Relaxed crystal structures

ZnI2 (I-42d), relaxed in r2SCAN+rVV10:
{"group": "I-42d", "cell": {"a": 6.122, "c": 11.556}, "sites": [["Zn", "4a", 0, 0, 0], ["I", "8d", 0.254, 0.25, 0.125]]}

ZnI2 (P-4m2), relaxed in r2SCAN+rVV10:
{"group": "P-4m2", "cell": {"a": 4.137, "c": 6.299}, "sites": [["Zn", "1a", 0, 0, 0], ["I", "2g", 0, 0.5, 0.2553]]}

ZnIBr (P3m1), relaxed in r2SCAN+rVV10:
{"group": "P3m1", "cell": {"a": 4.01, "c": 6.789}, "sites": [["Zn", "1a", 0, 0, 0], ["I", "1a", 0, 0, 0.3562], ["Br", "1b", "1/3", "2/3", 0.83]]}

Zn2I3Cl (C2), relaxed in r2SCAN+rVV10:
{"group": "I2", "cell": {"a": 11.158, "b": 6.126, "c": 5.947, "beta": 91.38}, "sites": [["Zn", "4c", 0.8791, 0.02, 0.7621], ["Cl", "2a", 0, 0.2256, 0], ["I", "2b", 0.5, 0.2645, 0], ["I", "4c", 0.7544, 0.2707, 0.4917]]}

Zn2BeI6 (C222), relaxed in r2SCAN+rVV10:
{"group": "C222", "cell": {"a": 6.205, "b": 16.896, "c": 5.98}, "sites": [["Be", "2a", 0, 0, 0], ["Zn", "4h", 0, 0.1627, 0.5], ["I", "8l", 0.2411, 0.0786, 0.2298], ["I", "4k", 0.25, 0.25, 0.7507]]}

ZnI2 (C222), relaxed in r2SCAN+rVV10:
{"group": "C222", "cell": {"a": 6.179, "b": 17.331, "c": 6.051}, "sites": [["Zn", "2a", 0, 0, 0], ["Zn", "4h", 0, 0.1663, 0.5], ["I", "8l", 0.2554, 0.0842, 0.2465], ["I", "4k", 0.25, 0.25, 0.7541]]}

ZnIBr (Cc), relaxed in r2SCAN+rVV10:
{"group": "Cc", "cell": {"a": 8.322, "b": 8.382, "c": 6.869, "beta": 125.44}, "sites": [["Zn", "4a", 0.9845, 0.8815, 0], ["I", "4a", 0.3677, 0.8793, 0.2486], ["Br", "4a", 0.8652, 0.8809, 0.2499]]}

Zn2AlTeCl5 (P1), relaxed in r2SCAN+rVV10:
{"group": "P1", "cell": {"a": 5.916, "b": 8.013, "c": 5.591, "alpha": 87.58, "beta": 89.89, "gamma": 67.64}, "sites": [["Al", "1a", 0.985, 0.985, 0.98], ["Zn", "1a", 0.8304, 0.3153, 0.4585], ["Zn", "1a", 0.1282, 0.64, 0.481], ["Te", "1a", 0.1924, 0.144, 0.2148], ["Cl", "1a", 0.8353, 0.8111, 0.1922], ["Cl", "1a", 0.6772, 0.1423, 0.7384], ["Cl", "1a", 0.2637, 0.7968, 0.7493], ["Cl", "1a", 0.9137, 0.515, 0.7023], ["Cl", "1a", 0.463, 0.4953, 0.2694]]}

Zn2I3Cl (P2221), relaxed in r2SCAN+rVV10:
{"group": "P222_1", "cell": {"a": 5.994, "b": 6.084, "c": 11.18}, "sites": [["Zn", "4e", 0.7683, 0.2525, 0.3702], ["Cl", "2c", 0, 0.0446, 0.25], ["I", "2d", 0.5, 0.507, 0.25], ["I", "2a", 0.4863, 0, 0], ["I", "2b", 0.9732, 0.5, 0]]}

Zn2I3Cl (P2221), relaxed in r2SCAN+rVV10:
{"group": "P222_1", "cell": {"a": 6.277, "b": 10.814, "c": 5.935}, "sites": [["Zn", "2c", 0, 0.1085, 0.25], ["Zn", "2d", 0.5, 0.6214, 0.25], ["Cl", "2a", 0.7971, 0, 0], ["I", "2b", 0.7651, 0.5, 0], ["I", "4e", 0.7201, 0.2193, 0.5051]]}

Zn2I3Cl (P2221), relaxed in r2SCAN+rVV10:
{"group": "P222_1", "cell": {"a": 6.15, "b": 10.955, "c": 5.976}, "sites": [["Zn", "2c", 0, 0.1108, 0.25], ["Zn", "2d", 0.5, 0.3676, 0.25], ["Cl", "2a", 0.7949, 0, 0], ["I", "2b", 0.7573, 0.5, 0], ["I", "4e", 0.7397, 0.2313, 0.51]]}
